Relaxed structures from a DFT study of one H2O molecule in hydrogenated amorphous silicon carbide (SiC:H) with 42% H (modelled as Si40C44H60)

They can include metastable forms, forms that only their symmetry keeps from distorting, and reference structures, such as a clean host or a free molecule. Many lattices were held, and may come from another functional. Learned potentials proposed many of the starting structures, and made any amorphous part.

A cell of the film with one added H2O (44 C, 62 H, 1 O and 40 Si atoms), relaxed in r2SCAN+rVV10:
147
Lattice="11.4474 0.0899 0.2457 0.0923 10.924 -0.1013 0.2457 -0.1011 11.2469" pbc="T T T"
C 1.93 2.492 0.217
Si 3.065 0.965 0.274
C 3.466 5.459 0.32
H 6.265 9.412 0.368
H 2.839 9.475 0.374
C 2.172 10.348 0.427
H 5.39 0.52 0.948
Si 5.187 5.875 0.924
H 7.344 2.734 1.042
C 9.502 5.034 1.003
C 8.605 8.078 0.96
Si 10.435 8.699 0.967
C 10.594 2.031 1.055
H 10.519 5.416 1.163
H 2.872 5.633 1.229
H 4.923 7.296 1.206
H 11.213 7.493 1.333
Si 9.546 0.535 1.537
C 4.516 0.928 1.472
Si 0.743 2.423 1.718
H 5.358 3.67 1.755
H 0.658 6.533 1.829
H 4.798 1.894 1.896
H 9.073 4.858 2.002
Si 1.241 10.321 2.034
H 7.109 9.995 2.16
C 10.811 10.096 2.165
H 4.309 0.246 2.305
C 5.59 4.609 2.283
O 1.32 6.032 2.339
H 2.316 8.112 2.327
H 7.256 1.069 2.388
H 6.678 4.579 2.437
H 0.969 5.127 2.416
H 0.607 3.686 2.483
H 5.461 8.131 2.61
Si 7.728 8.751 2.652
C 8.259 1.134 2.824
H 6.458 6.713 2.783
C 1.329 1.097 2.893
H 8.49 2.2 2.93
C 2.203 9.001 2.957
H 2.384 1.302 3.119
H 3.21 9.421 3.096
C 6.278 7.706 3.197
H 8.636 6.195 3.63
H 10.797 7.89 3.562
H 3.358 5.091 3.698
H 0.805 1.162 3.85
H 4.449 2.006 3.931
Si 4.716 4.53 3.94
H 1.864 8.664 3.934
Si 10.491 9.307 3.865
H 7.893 3.547 4.042
H 10.63 4.427 4.136
H 0.873 6.825 4.198
C 8.681 9.382 4.193
Si 8.28 0.417 4.574
H 10.557 1.499 4.587
H 5.062 9.907 4.61
C 4.587 2.785 4.688
C 8.745 6.277 4.721
Si 5.557 7.373 4.899
H 4.146 7.853 4.976
C 7.712 3.518 5.122
C 0.415 6.538 5.141
Si 10.447 5.469 5.199
C 5.584 5.564 5.244
H 0.941 9.956 5.186
C 9.829 1.368 5.392
H 1.994 2.149 5.392
Si 8.424 7.971 5.474
C 11.359 9.681 5.549
Si 6.169 2.521 5.641
Si 7.404 5.28 5.58
H 2.684 5.144 5.705
H 1.148 5.95 5.696
C 6.74 0.724 5.765
Si 5.846 10.001 5.879
Si 3.21 2.724 6.026
Si 9.208 3.015 6.126
C 6.659 8.227 6.139
H 8.193 9.96 6.278
C 3.061 4.512 6.511
Si 11.345 8.035 6.497
Si 10.304 0.03 6.638
C 10.247 4.553 6.834
Si 4.814 4.988 6.883
C 9.564 7.746 6.996
C 8.735 10.399 7.101
H 0.851 2.761 7.313
C 5.756 3.374 7.32
H 4.3 8.883 7.325
H 2.444 4.654 7.398
C 4.81 9.848 7.41
Si 7.538 0.91 7.475
C 7.612 5.672 7.464
H 1.683 6.938 7.536
H 4.041 10.597 7.549
C 3.423 1.863 7.735
C 8.472 2.518 7.689
H 2.907 0.905 7.805
Si 9.364 6.046 7.8
Si 6.57 7.261 7.838
C 0.96 7.724 7.778
H 4.006 7.027 8.034
H 1.552 8.623 7.991
Si 7.304 3.943 8.144
Si 11.454 3.918 8.144
C 4.909 6.412 8.132
Si 8.864 8.979 8.215
H 0.4 0.633 8.26
H 2.769 2.534 8.32
H 0.846 4.967 8.326
C 10.811 0.403 8.396
Si 5.097 2.178 8.616
Si 9.686 1.839 8.902
C 6.455 0.788 9.008
Si 5.879 9.947 8.954
H 2.085 10.123 8.973
H 4.879 5.998 9.148
C 7.257 8.598 9.121
H 2.674 4.144 9.437
C 9.926 6.325 9.648
Si 11.578 7.402 9.663
Si 10.186 10.088 9.65
C 10.845 3.035 9.767
H 10.421 5.367 9.887
H 3.833 0.732 10.14
H 4.978 9.679 10.103
H 6.65 6.357 10.191
H 1.085 6.471 10.204
Si 1.301 10.272 10.228
Si 7.959 1.155 10.258
C 5.048 3.074 10.281
Si 6.796 3.935 10.367
Si 0.569 1.736 10.529
C 11.41 9.047 10.552
Si 3.334 3.761 10.713
H 3.381 6.165 10.896
H 5.246 2.261 10.99
C 6.948 5.7 11.021
Si 7.84 9.074 11.002
C 8.934 10.664 11.034
C 7.962 2.751 11.261
Si 8.782 6.267 11.32
Si 9.813 3.263 11.408

A cell of the film with one added H2O (44 C, 62 H, 1 O and 40 Si atoms), relaxed in r2SCAN+rVV10:
147
Lattice="11.4474 0.0899 0.2457 0.0923 10.924 -0.1013 0.2457 -0.1011 11.2469" pbc="T T T"
C 1.945 2.417 0.157
Si 3.077 0.908 0.273
H 2.813 9.419 0.395
H 6.275 9.366 0.39
C 2.166 10.307 0.426
C 3.37 5.357 0.519
H 5.398 0.541 1.031
C 10.589 2.008 1.034
C 9.494 5.013 1.008
Si 5.137 5.831 1.008
C 8.62 8.051 0.989
Si 10.479 8.634 1.002
H 7.371 2.719 1.067
H 10.499 5.413 1.198
H 4.846 7.248 1.281
H 11.296 7.462 1.423
Si 9.549 0.517 1.541
C 4.486 0.902 1.524
H 2.874 5.342 1.503
Si 0.744 2.472 1.656
H 5.363 3.626 1.828
H 4.708 1.871 1.974
H 9.054 4.817 2
Si 1.227 10.342 2.032
H 0.654 3.875 2.117
H 7.099 9.973 2.166
C 10.807 10.085 2.169
H 4.276 0.2 2.34
H 7.258 1.065 2.393
C 5.568 4.568 2.361
H 2.086 8.065 2.375
H 6.654 4.566 2.528
H 5.447 8.128 2.639
Si 7.72 8.733 2.67
C 8.259 1.123 2.836
H 6.438 6.703 2.799
C 1.309 1.144 2.859
H 8.499 2.189 2.941
H 3.228 9.283 2.928
C 2.169 8.995 2.955
H 2.356 1.344 3.129
C 6.261 7.693 3.222
H 8.559 6.191 3.649
H 10.726 7.887 3.551
H 0.746 1.203 3.793
H 3.325 5.041 3.764
Si 10.462 9.306 3.866
H 4.442 1.953 4.014
H 10.323 4.438 4.021
Si 4.699 4.484 4.018
H 1.926 8.767 3.99
H 7.854 3.515 4.072
H 1.745 4.112 4.074
H 0.777 6.853 4.085
C 8.654 9.382 4.211
O 0.966 3.682 4.461
Si 8.263 0.407 4.589
H 10.535 1.494 4.601
C 8.679 6.283 4.738
H 5.026 9.903 4.654
C 4.571 2.74 4.763
Si 5.534 7.356 4.927
C 0.361 6.513 5.034
H 4.121 7.838 4.985
H 1.318 2.999 5.057
Si 10.386 5.421 5.136
C 7.682 3.503 5.154
H 0.917 9.942 5.189
C 5.541 5.543 5.3
C 9.81 1.354 5.41
H 1.126 5.928 5.546
Si 8.388 7.966 5.488
C 11.337 9.662 5.547
H 2.137 1.845 5.604
Si 7.373 5.268 5.609
Si 6.169 2.498 5.699
C 6.728 0.706 5.799
H 2.621 5.045 5.838
Si 5.824 9.988 5.915
Si 9.191 3.002 6.141
Si 3.285 2.623 6.178
C 6.628 8.216 6.167
H 8.173 9.945 6.303
Si 11.316 7.994 6.455
Si 10.381 10.931 6.547
C 3.056 4.418 6.615
C 10.226 4.545 6.813
Si 4.802 4.957 6.951
C 9.545 7.725 6.99
C 8.724 10.377 7.124
H 0.829 2.738 7.285
C 5.75 3.345 7.384
H 4.295 8.87 7.369
Si 7.535 0.89 7.507
H 2.469 4.545 7.524
C 7.589 5.655 7.486
H 1.636 6.853 7.506
C 4.803 9.836 7.455
H 4.032 10.58 7.6
C 8.467 2.502 7.713
C 0.928 7.658 7.737
Si 9.347 6.025 7.791
C 3.456 1.817 7.889
Si 6.556 7.245 7.869
H 1.542 8.548 7.936
H 2.926 0.872 7.99
H 3.987 7.016 8.046
Si 11.436 3.901 8.121
Si 7.305 3.93 8.185
C 4.887 6.4 8.176
Si 8.865 8.951 8.229
H 0.397 0.598 8.261
H 0.836 4.939 8.311
C 10.806 0.37 8.405
H 2.809 2.523 8.439
Si 5.128 2.15 8.713
Si 9.688 1.814 8.914
Si 5.886 9.921 8.991
H 2.078 10.066 8.968
C 6.468 0.763 9.055
C 7.261 8.57 9.143
H 4.835 6.014 9.203
H 2.722 4.217 9.492
C 9.899 6.294 9.646
Si 11.558 7.36 9.645
Si 10.189 10.052 9.67
C 10.851 3.015 9.755
H 10.389 5.334 9.886
H 4.995 9.634 10.143
H 3.919 0.654 10.175
H 1.075 6.42 10.162
Si 1.295 10.22 10.226
Si 7.971 1.134 10.285
H 6.595 6.346 10.262
C 5.059 3.071 10.355
Si 6.795 3.929 10.413
Si 0.565 1.688 10.511
C 11.41 8.993 10.559
Si 3.323 3.722 10.758
Si 7.855 9.046 11.027
H 5.251 2.28 11.091
C 6.901 5.686 11.087
C 8.938 10.638 11.052
H 3.158 6.102 11.235
C 7.968 2.737 11.278
Si 8.765 6.246 11.348
Si 9.821 3.248 11.405

A cell of the film with one added H2O (44 C, 62 H, 1 O and 40 Si atoms), relaxed in r2SCAN+rVV10:
147
Lattice="11.4474 0.0899 0.2457 0.0923 10.924 -0.1013 0.2457 -0.1011 11.2469" pbc="T T T"
C 1.922 2.496 0.179
Si 3.055 0.978 0.251
H 6.259 9.399 0.356
H 2.82 9.492 0.372
C 2.157 10.368 0.415
C 3.379 5.429 0.474
Si 5.151 5.909 0.942
H 5.37 0.538 0.973
C 9.477 5.058 1.002
C 8.605 8.095 0.956
Si 10.466 8.671 0.969
C 10.585 2.061 1.053
H 7.332 2.764 1.052
H 10.483 5.452 1.202
H 4.878 7.336 1.186
H 11.282 7.491 1.37
Si 9.536 0.553 1.529
C 4.489 0.961 1.472
H 2.895 5.417 1.464
Si 0.746 2.499 1.691
H 5.361 3.716 1.786
H 4.768 1.935 1.879
H 9.02 4.867 1.986
Si 1.215 10.353 2.019
H 7.078 10.019 2.128
C 10.796 10.109 2.147
H 4.266 0.299 2.317
C 5.59 4.663 2.302
H 2.085 8.073 2.294
H 7.248 1.087 2.383
H 0.697 3.825 2.366
H 6.678 4.644 2.451
H 5.416 8.166 2.613
Si 7.693 8.778 2.632
C 8.25 1.154 2.821
H 6.413 6.747 2.781
C 1.301 1.145 2.876
H 8.481 2.221 2.923
C 2.174 8.988 2.897
H 3.231 9.283 2.857
H 2.34 1.356 3.164
C 6.24 7.742 3.19
H 10.666 7.868 3.461
H 8.593 6.208 3.618
H 3.357 5.147 3.727
H 0.687 1.238 3.776
Si 10.423 9.285 3.818
H 1.955 8.726 3.929
H 4.411 2.081 3.951
H 7.89 3.569 4.042
Si 4.727 4.592 3.959
H 10.538 4.373 4.119
H 0.763 6.869 4.055
C 8.629 9.405 4.171
Si 8.27 0.437 4.573
H 10.521 1.535 4.557
H 5.045 9.938 4.618
C 4.603 2.857 4.698
C 8.723 6.297 4.706
Si 5.548 7.416 4.907
C 0.39 6.512 5.015
H 4.129 7.877 4.988
C 7.714 3.545 5.123
H 0.887 9.762 5.069
Si 10.409 5.449 5.155
H 2.016 2.556 5.265
C 5.589 5.612 5.263
H 1.503 0.746 5.355
C 9.823 1.371 5.384
H 1.174 5.93 5.5
Si 8.4 7.995 5.46
C 11.289 9.598 5.473
Si 6.177 2.558 5.649
Si 7.402 5.306 5.585
C 6.729 0.756 5.766
H 2.727 5.33 5.803
Si 5.835 10.039 5.884
Si 3.245 2.901 6.027
Si 9.209 3.021 6.121
C 6.647 8.266 6.143
H 8.22 9.996 6.247
O 1.175 0.593 6.254
Si 11.306 7.989 6.428
Si 10.389 0.037 6.616
C 3.098 4.655 6.574
H 1.201 1.476 6.664
C 10.248 4.574 6.82
Si 4.853 5.063 6.923
C 9.542 7.747 6.974
C 8.766 10.429 7.073
H 0.891 2.858 7.344
C 5.763 3.421 7.324
H 4.284 8.924 7.327
C 4.797 9.886 7.415
Si 7.548 0.925 7.468
H 2.486 4.749 7.471
C 7.604 5.697 7.466
H 1.675 6.949 7.499
H 4.025 10.634 7.558
H 2.944 0.978 7.734
C 3.413 1.957 7.712
C 8.471 2.541 7.686
C 0.925 7.72 7.711
Si 9.351 6.065 7.792
Si 6.583 7.309 7.848
H 1.49 8.647 7.888
H 4.024 7.083 8.056
Si 7.312 3.968 8.151
Si 11.428 3.972 8.161
C 4.931 6.476 8.17
Si 8.87 9.008 8.187
H 2.745 2.577 8.334
H 0.827 5.013 8.341
C 10.777 0.4 8.424
H 0.359 0.614 8.35
Si 5.092 2.232 8.609
Si 9.67 1.851 8.903
C 6.446 0.825 8.998
Si 5.876 9.981 8.951
H 2.071 10.138 8.956
C 7.265 8.637 9.111
H 4.891 6.064 9.187
H 2.672 4.253 9.474
C 9.91 6.342 9.638
Si 11.565 7.422 9.623
Si 10.167 10.095 9.658
C 10.833 3.054 9.76
H 10.405 5.389 9.892
H 3.841 0.742 10.123
H 1.088 6.488 10.139
H 4.986 9.704 10.107
H 6.623 6.388 10.192
Si 1.286 10.279 10.213
Si 7.942 1.184 10.262
C 5.028 3.121 10.282
Si 6.782 3.966 10.373
Si 0.553 1.746 10.524
C 11.403 9.05 10.538
Si 3.308 3.785 10.732
H 5.224 2.304 10.988
C 6.908 5.731 11.026
Si 7.841 9.093 10.993
C 8.917 10.688 11.032
H 3.16 6.169 11.189
C 7.943 2.779 11.268
Si 8.761 6.291 11.321
Si 9.8 3.288 11.407

A cell of the film with one added H2O (44 C, 62 H, 1 O and 40 Si atoms), relaxed in r2SCAN+rVV10:
147
Lattice="11.5108 0.0147 0.3365 0.017 11.3964 0.351 0.337 0.3487 11.2962" pbc="T T T"
C 2.867 0.782 0.286
H 0.669 6.465 0.278
H 7.407 1.225 0.369
Si 1.099 1.455 0.444
H 10.194 3.805 0.449
H 6.62 8.043 0.534
C 4.18 3.721 0.601
H 8.925 6.178 0.615
H 3.249 4.284 0.729
C 8.014 0.478 0.929
C 11.135 0.316 1.014
Si 10.341 8.065 0.972
H 5.348 10.14 1.106
Si 9.589 1.468 1.241
H 6.922 5.353 1.422
C 9.431 6.557 1.513
H 4.61 3.524 1.587
Si 1.677 8.913 1.705
H 10.182 5.796 1.775
C 1.036 2.516 1.999
H 1.773 3.332 2.031
C 5.247 10.501 2.137
H 1.905 5.703 2.209
Si 6.722 0.149 2.295
H 4.704 6.682 2.276
Si 3.57 11.424 2.252
H 6.693 8.442 2.384
C 11.228 8.898 2.444
H 6.202 1.54 2.505
H 11.562 2.994 2.468
H 7.76 4.257 2.505
C 7.164 5.181 2.48
H 9.625 1.977 2.644
Si 2.31 7.045 2.708
H 8.278 8.986 2.783
Si 8.286 6.632 2.946
C 2.759 9.864 2.927
Si 11.019 10.677 2.875
H 6.228 4.989 2.997
H 3.768 2.255 3.085
C 4.179 7.191 3.101
C 7.474 8.313 3.14
Si 4.425 9.108 3.209
C 3.345 1.262 3.279
H 9.639 10.851 3.378
Si 1.493 1.466 3.548
H 11.395 4.951 3.823
C 0.64 11.164 4.025
H 3.836 0.861 4.174
C 1.234 7.721 4.191
Si 10.874 8.084 4.215
H 4.116 4.8 4.288
H 1.886 5.066 4.301
C 7.293 11.008 4.371
C 9.382 6.639 4.466
Si 1.805 9.686 4.497
H 8.33 11.316 4.509
H 0.613 3.411 4.642
H 6.677 0.236 4.702
Si 4.52 6.196 4.694
Si 6.928 9.199 4.733
H 8.535 3.701 4.775
H 6.479 4.802 4.911
Si 10.452 5.233 4.947
C 5.079 9.245 4.948
H 10.001 2.752 5.025
H 9.789 0.424 5.087
C 1.226 2.607 5.06
H 2.212 3.075 5.203
Si 1.597 6.202 5.203
H 4.761 3.247 5.266
C 9.482 3.668 5.329
C 6.278 5.777 5.368
H 4.815 8.277 5.406
H 4.521 0.313 5.806
Si 7.979 6.574 5.819
C 10.597 9.156 5.783
Si 11.013 11.034 5.771
H 5.073 1.93 6.009
O 5.248 2.885 6.023
C 3.201 6.596 6.071
C 7.573 8.316 6.287
H 5.971 5.482 6.385
C 11.488 5.918 6.41
C 2.523 9.805 6.399
Si 4.402 10.236 6.366
H 8.271 11.475 6.536
Si 0.597 2.13 6.782
H 3.434 5.855 6.854
Si 9.08 9.146 6.91
Si 11.399 7.778 6.998
Si 2.33 8.03 7.017
C 11.554 0.342 7.069
Si 9.17 3.767 7.16
C 8.432 5.524 7.394
C 8.484 10.895 7.437
H 5.4 7.136 7.527
H 8.139 2.807 7.646
Si 0.27 4.911 7.62
H 1.725 4.606 7.732
H 7.421 5.227 7.735
Si 6.391 8.215 7.744
H 3.806 0.417 7.924
H 6.389 1.04 7.948
C 5.503 9.849 7.876
Si 1.542 10.78 7.862
C 10.811 3.337 8.014
C 10.012 8.07 8.239
H 4.444 3.146 8.428
Si 6.895 11.034 8.434
Si 9.989 11.392 8.425
C 2.86 0.318 8.474
Si 2.19 2.076 8.581
Si 8.88 6.708 8.783
C 2.734 7.782 8.825
H 4.868 9.822 8.772
H 2.576 6.709 9.014
H 3.802 7.963 8.999
H 11.503 5.772 9.142
C 3.628 3.135 9.163
H 3.299 4.174 9.303
C 7.332 7.642 9.296
Si 10.427 9.424 9.45
C 0.663 10.051 9.414
C 9.944 0.877 9.682
Si 10.692 2.602 9.774
H 6.645 6.922 9.772
C 0.926 2.026 9.926
H 9.359 5.941 9.967
Si 1.707 8.693 10.101
C 7.255 10.648 10.211
H 11.503 6.983 10.493
H 4.812 10.987 10.45
Si 3.367 11.191 10.6
H 5.638 1.931 10.656
Si 7.718 8.889 10.651
Si 4.28 2.533 10.849
H 6.401 11.023 10.776
Si 11.61 11.697 10.778
C 0.521 7.553 10.922
C 9.513 9.393 11.113
Si 8.807 11.217 11.058
H 8.911 3.66 11.224
C 9.949 3.318 11.338
C 2.783 9.556 11.313
H 5.219 4.72 11.357
H 3.715 8.983 11.482

A cell of the film with one added H2O (44 C, 62 H, 1 O and 40 Si atoms), relaxed in r2SCAN+rVV10:
147
Lattice="11.5108 0.0147 0.3365 0.017 11.3964 0.351 0.337 0.3487 11.2962" pbc="T T T"
C 2.865 0.782 0.284
H 0.662 6.467 0.276
H 7.403 1.223 0.371
Si 1.098 1.457 0.444
H 10.188 3.808 0.453
H 6.614 8.053 0.532
C 4.123 3.749 0.574
H 8.908 6.182 0.615
H 3.183 4.306 0.65
C 8.015 0.476 0.926
C 11.135 0.318 1.01
Si 10.333 8.065 0.972
H 5.334 10.127 1.1
Si 9.59 1.468 1.24
H 6.882 5.337 1.464
C 9.42 6.556 1.512
H 4.512 3.585 1.583
Si 1.673 8.911 1.705
H 10.173 5.793 1.764
C 1.035 2.518 1.999
H 1.769 3.335 2.032
C 5.243 10.489 2.131
H 1.894 5.703 2.211
Si 6.731 0.112 2.283
H 4.699 6.674 2.284
Si 3.567 11.42 2.252
H 6.665 8.398 2.389
C 11.223 8.898 2.443
H 6.201 1.513 2.476
H 11.559 2.993 2.468
H 7.801 4.245 2.486
C 7.178 5.15 2.506
H 9.621 1.976 2.644
Si 2.304 7.042 2.711
H 8.248 8.965 2.766
C 2.755 9.863 2.927
Si 11.019 10.678 2.872
Si 8.284 6.617 2.953
H 3.752 2.263 3.068
H 6.276 4.919 3.067
C 4.173 7.185 3.106
C 7.453 8.288 3.14
Si 4.419 9.101 3.212
C 3.345 1.265 3.274
H 9.639 10.857 3.371
Si 1.492 1.466 3.545
H 11.395 4.957 3.827
H 6.163 2.226 4.026
C 0.638 11.167 4.023
H 3.839 0.878 4.174
C 1.228 7.724 4.192
Si 10.869 8.087 4.216
H 4.116 4.79 4.32
H 1.885 5.073 4.305
C 7.296 10.988 4.361
C 9.381 6.642 4.471
Si 1.802 9.688 4.498
H 8.336 11.287 4.499
H 0.613 3.412 4.638
H 6.688 0.211 4.7
Si 4.516 6.191 4.702
Si 6.918 9.185 4.731
H 8.526 3.701 4.793
O 6.157 2.597 4.926
C 5.07 9.25 4.95
H 9.998 2.756 5.028
H 6.456 4.793 4.982
Si 10.451 5.236 4.951
H 9.786 0.429 5.081
C 1.228 2.609 5.057
H 5.228 2.814 5.088
H 2.213 3.08 5.194
Si 1.594 6.208 5.207
C 9.482 3.673 5.332
C 6.268 5.792 5.392
H 4.796 8.287 5.413
H 4.517 0.342 5.807
Si 7.976 6.579 5.824
C 10.591 9.162 5.781
Si 11.008 11.038 5.768
C 3.194 6.604 6.076
C 7.569 8.32 6.29
H 5.959 5.56 6.425
C 11.486 5.923 6.415
C 2.52 9.811 6.397
Si 4.401 10.268 6.359
H 8.266 11.494 6.535
Si 0.595 2.133 6.779
H 3.423 5.868 6.864
Si 9.073 9.156 6.908
Si 11.396 7.786 6.999
Si 2.326 8.041 7.017
C 11.55 0.346 7.065
Si 9.172 3.771 7.161
C 8.434 5.528 7.399
C 8.48 10.909 7.433
H 5.383 7.161 7.538
Si 0.267 4.917 7.625
H 8.14 2.814 7.652
H 1.723 4.615 7.746
H 7.424 5.232 7.743
Si 6.384 8.232 7.745
H 3.8 0.414 7.92
C 5.502 9.868 7.871
Si 1.538 10.781 7.857
H 6.391 1.06 7.959
C 10.814 3.341 8.015
C 10.007 8.079 8.238
H 4.493 3.037 8.422
Si 6.891 11.051 8.431
Si 9.985 11.399 8.422
C 2.856 0.314 8.473
Si 2.188 2.07 8.576
Si 8.876 6.718 8.784
C 2.729 7.79 8.825
H 4.865 9.839 8.766
H 2.575 6.716 9.012
H 3.796 7.975 9
C 3.659 3.104 9.135
H 11.495 5.775 9.148
H 3.388 4.164 9.227
C 7.326 7.651 9.294
Si 10.422 9.431 9.448
C 0.658 10.056 9.412
C 9.946 0.883 9.68
Si 10.694 2.608 9.774
H 6.639 6.931 9.771
C 0.93 2.033 9.926
H 9.354 5.954 9.97
Si 1.7 8.697 10.101
C 7.254 10.656 10.207
H 11.496 6.987 10.492
H 4.809 10.989 10.451
Si 7.712 8.897 10.649
Si 3.364 11.189 10.599
H 5.647 1.953 10.698
H 6.403 11.034 10.774
Si 11.61 11.701 10.774
Si 4.276 2.533 10.852
C 0.513 7.556 10.921
C 9.509 9.398 11.112
Si 8.808 11.22 11.052
H 8.908 3.659 11.222
C 9.947 3.319 11.339
H 5.177 4.741 11.343
C 2.778 9.556 11.313
H 3.708 8.98 11.479

A cell of the film with one added H2O (44 C, 62 H, 1 O and 40 Si atoms), relaxed in r2SCAN+rVV10:
147
Lattice="11.5108 0.0147 0.3365 0.017 11.3964 0.351 0.337 0.3487 11.2962" pbc="T T T"
C 2.84 0.777 0.299
H 0.671 6.466 0.28
H 7.408 1.234 0.366
Si 1.077 1.452 0.456
H 10.269 3.782 0.476
H 6.62 8.038 0.534
C 3.994 3.793 0.579
H 3.042 4.336 0.572
H 8.917 6.181 0.607
C 8.009 0.484 0.928
C 11.121 0.312 1.016
Si 10.341 8.063 0.972
H 5.34 10.141 1.108
Si 9.585 1.473 1.247
H 6.927 5.331 1.422
C 9.425 6.556 1.505
H 4.31 3.663 1.618
Si 1.679 8.912 1.708
H 10.173 5.791 1.765
C 1.018 2.514 2.01
H 1.747 3.335 2.039
C 5.241 10.505 2.138
H 1.907 5.704 2.219
Si 6.716 0.154 2.294
H 4.708 6.688 2.281
Si 3.562 11.425 2.263
H 6.691 8.444 2.382
C 11.23 8.896 2.443
H 6.197 1.546 2.501
H 11.541 2.984 2.486
H 7.758 4.252 2.522
C 7.163 5.175 2.484
H 9.617 1.963 2.656
Si 2.315 7.046 2.713
H 8.277 8.984 2.784
Si 8.283 6.631 2.94
C 2.757 9.864 2.932
Si 11.014 10.673 2.877
H 6.225 4.99 3
H 3.764 2.257 3.102
C 4.184 7.194 3.108
C 7.47 8.312 3.14
Si 4.425 9.111 3.215
C 3.34 1.263 3.286
H 9.634 10.839 3.382
Si 1.49 1.465 3.553
H 11.417 4.976 3.81
C 0.636 11.164 4.026
H 3.827 0.869 4.186
C 1.235 7.724 4.194
Si 10.876 8.087 4.213
H 4.115 4.793 4.303
H 1.894 5.07 4.309
C 7.29 11.011 4.369
C 9.385 6.643 4.458
Si 1.804 9.689 4.501
H 8.325 11.323 4.509
H 6.666 0.232 4.7
H 0.635 3.423 4.652
H 8.569 3.708 4.746
Si 4.518 6.183 4.695
Si 6.924 9.2 4.732
H 6.468 4.78 4.929
Si 10.471 5.248 4.933
H 10.034 2.761 5.009
C 5.076 9.255 4.953
H 9.785 0.426 5.088
C 1.234 2.607 5.068
H 2.229 3.056 5.209
Si 1.604 6.208 5.207
C 9.512 3.675 5.306
C 6.279 5.761 5.38
H 4.807 8.289 5.411
H 4.531 0.342 5.824
Si 7.987 6.575 5.812
C 10.594 9.158 5.78
Si 11.008 11.034 5.771
C 3.205 6.604 6.075
C 7.571 8.314 6.284
H 5.975 5.501 6.407
C 11.493 5.923 6.41
C 2.524 9.813 6.4
Si 4.406 10.265 6.365
H 8.266 11.47 6.535
Si 0.596 2.126 6.784
H 3.434 5.868 6.863
Si 9.079 9.144 6.909
Si 11.403 7.786 6.999
Si 2.334 8.04 7.017
C 11.549 0.341 7.07
Si 9.205 3.791 7.134
C 8.45 5.53 7.381
C 8.481 10.894 7.439
H 5.395 7.142 7.53
H 8.156 2.808 7.567
Si 0.284 4.912 7.617
H 1.736 4.585 7.713
H 7.444 5.245 7.737
Si 6.393 8.215 7.747
H 3.797 0.412 7.927
C 5.504 9.853 7.878
Si 1.537 10.777 7.862
H 6.4 1.046 7.968
C 10.814 3.341 8.018
C 10.015 8.075 8.237
H 4.507 2.962 8.444
Si 6.895 11.029 8.44
Si 9.985 11.394 8.427
C 2.853 0.309 8.479
Si 2.182 2.063 8.583
Si 8.89 6.706 8.784
C 2.734 7.788 8.826
H 4.867 9.822 8.774
H 7.329 3.41 8.997
H 2.573 6.715 9.012
H 3.801 7.966 9.003
C 3.664 3.081 9.137
H 11.544 5.773 9.143
H 3.439 4.154 9.19
C 7.339 7.635 9.294
C 0.658 10.054 9.417
Si 10.425 9.426 9.452
C 9.936 0.885 9.683
Si 10.69 2.611 9.786
O 7.049 3.944 9.761
H 6.666 6.897 9.763
C 0.924 2.028 9.931
H 9.396 5.945 9.956
Si 1.707 8.697 10.103
C 7.255 10.642 10.214
H 6.597 3.301 10.331
H 11.505 6.984 10.494
H 4.811 11.027 10.461
Si 3.36 11.194 10.606
Si 7.719 8.88 10.65
H 5.599 1.981 10.815
H 6.397 11.006 10.78
Si 11.602 11.699 10.779
Si 4.208 2.554 10.887
C 0.523 7.554 10.924
C 9.513 9.394 11.116
Si 8.805 11.216 11.062
H 8.961 3.722 11.245
C 2.787 9.556 11.315
C 9.979 3.329 11.362
H 5.069 4.781 11.373
H 3.719 8.981 11.48
